Relaxed structures: Y0.5Bi0.5InO3/Ba0.5Pb0.5TiO3 on KTaO3(001)

Each layer is strained to the substrate's lattice, and an alloy is one ordered cell. In a superlattice, the layers' middles were held while the interfaces relaxed.

Bulk Y0.5Bi0.5InO3, strained in its (001) plane, started from a⁻a⁻c⁺ tilts (Y0.5Bi0.5InO3), relaxed in r2SCAN:
{"group": "P2_1/m", "cell": {"a": 5.643, "b": 8.283, "c": 5.643, "beta": 90.0}, "sites": [["Bi", "2e", 0.015, 0.25, 0.5422], ["In", "2a", 0, 0, 0], ["In", "2d", 0.5, 0, 0.5], ["O", "2e", 0.1385, 0.75, 0.0411], ["O", "2e", 0.3719, 0.75, 0.563], ["O", "4f", 0.195, 0.0748, 0.3025], ["O", "4f", 0.3198, 0.0656, 0.815], ["Y", "2e", 0.4828, 0.25, 0.0526]]}

Bulk Y0.5Bi0.5InO3, strained in its (001) plane, started from a⁻a⁻c⁻ tilts (Y0.5Bi0.5InO3), relaxed in r2SCAN:
{"group": "Pmma", "cell": {"a": 8.474, "b": 5.643, "c": 5.643}, "sites": [["Bi", "2f", 0.25, 0.5, 0.9614], ["In", "2a", 0, 0, 0], ["In", "2d", 0, 0.5, 0.5], ["O", "2e", 0.25, 0, 0.1444], ["O", "2f", 0.25, 0.5, 0.3788], ["O", "8l", 0.0824, 0.2448, 0.7454], ["Y", "2e", 0.25, 0, 0.5318]]}

A superlattice of the two layers (5 Ba, 6 Bi, 13 In, 72 O, 6 Pb, 11 Ti and 7 Y atoms), relaxed in r2SCAN:
120
Lattice="5.643 0 0 0 5.643 0 0 0 48.619" pbc="T T T"
O 4.699 3.918 0.059
O 0.08 5.548 1.93
Ba 2.766 0.008 1.978
O 2.731 2.815 2.021
Pb 5.561 3.017 2.107
Ti 5.628 0.138 3.928
O 4.241 1.342 3.919
Ti 2.761 2.898 3.94
O 4.23 4.156 3.9
O 1.407 1.343 3.985
O 1.402 4.162 3.999
Ba 2.813 0.026 5.929
O 2.864 2.817 5.934
O 5.617 5.556 5.918
Pb 5.583 2.971 5.975
Ti 0 0 7.891
O 1.403 1.419 7.891
O 4.24 1.419 7.891
Ti 2.821 2.821 7.891
O 1.403 4.224 7.891
O 4.24 4.224 7.891
O 0 0 9.864
Ba 2.822 0 9.864
Pb 0 2.822 9.864
O 2.821 2.822 9.864
Ti 0 0 11.837
O 1.403 1.419 11.837
O 4.24 1.419 11.837
Ti 2.821 2.821 11.837
O 1.403 4.224 11.837
O 4.24 4.224 11.837
O 0 0 13.81
Ba 2.821 0 13.81
Pb 0 2.821 13.81
O 2.822 2.821 13.81
O 1.395 4.158 15.739
Ti 5.637 0.133 15.803
O 1.397 1.361 15.757
O 4.243 1.362 15.825
Ti 2.782 2.909 15.81
O 4.216 4.159 15.837
Pb 5.616 3.045 17.668
Ba 2.776 0.052 17.764
O 2.677 2.83 17.779
O 0.098 5.516 17.759
O 4.165 1.29 19.565
O 4.367 4.105 19.557
Ti 5.539 0.154 19.822
Ti 2.921 2.981 19.791
O 1.35 1.379 20.018
O 1.674 4.362 20.09
O 3.255 2.581 21.603
Y 2.746 0.323 21.673
Pb 0.136 2.994 21.677
O 5.049 5.597 21.653
O 1.297 1.579 23.136
O 1.891 4.597 23.211
In 2.857 2.821 23.777
In 0.116 5.629 23.796
O 3.969 1.077 24.271
O 4.587 3.957 24.367
Bi 5.584 2.581 25.833
O 2.148 3.196 25.837
Y 2.998 5.36 25.793
O 0.86 0.243 25.861
O 3.92 1.089 27.301
O 4.572 3.958 27.269
In 0.046 0.003 27.909
In 2.855 2.832 27.902
O 1.146 1.708 28.538
O 1.838 4.599 28.477
Y 2.738 0.3 30.002
O 3.565 2.466 29.98
Bi 0.106 3.062 29.976
O 4.876 5.416 29.973
O 1.1 1.707 31.434
O 1.805 4.599 31.511
In 0 0 32.054
In 2.821 2.821 32.054
O 3.838 1.044 32.597
O 4.543 3.936 32.673
O 0.782 0.232 34.125
Bi 5.559 2.584 34.125
O 2.099 3.177 34.125
Y 2.919 5.346 34.125
O 4.543 3.936 35.576
O 3.838 1.044 35.652
In 0 0 36.195
In 2.821 2.821 36.195
O 1.805 4.599 36.738
O 1.1 1.707 36.815
Y 2.724 0.297 38.266
O 3.544 2.466 38.266
Bi 0.084 3.059 38.266
O 4.861 5.411 38.266
O 1.111 1.703 39.702
O 1.794 4.585 39.767
In 0.012 0.002 40.33
In 2.822 2.823 40.333
O 3.855 1.054 40.881
O 4.531 3.956 40.969
O 0.83 0.243 42.376
Bi 5.551 2.586 42.4
O 2.114 3.183 42.395
Y 2.963 5.346 42.421
O 3.932 1.069 43.902
O 4.591 3.938 43.875
In 0.087 0.006 44.431
In 2.818 2.811 44.436
O 1.886 4.62 44.98
O 1.198 1.646 45.158
Y 2.731 0.317 46.543
O 3.514 2.521 46.469
O 5.004 5.418 46.543
Bi 0.034 3.089 46.632
O 1.136 1.518 48.107
O 1.665 4.579 48.075
Ti 5.519 0.04 48.461
In 2.838 2.873 48.507
O 4 1.019 48.611
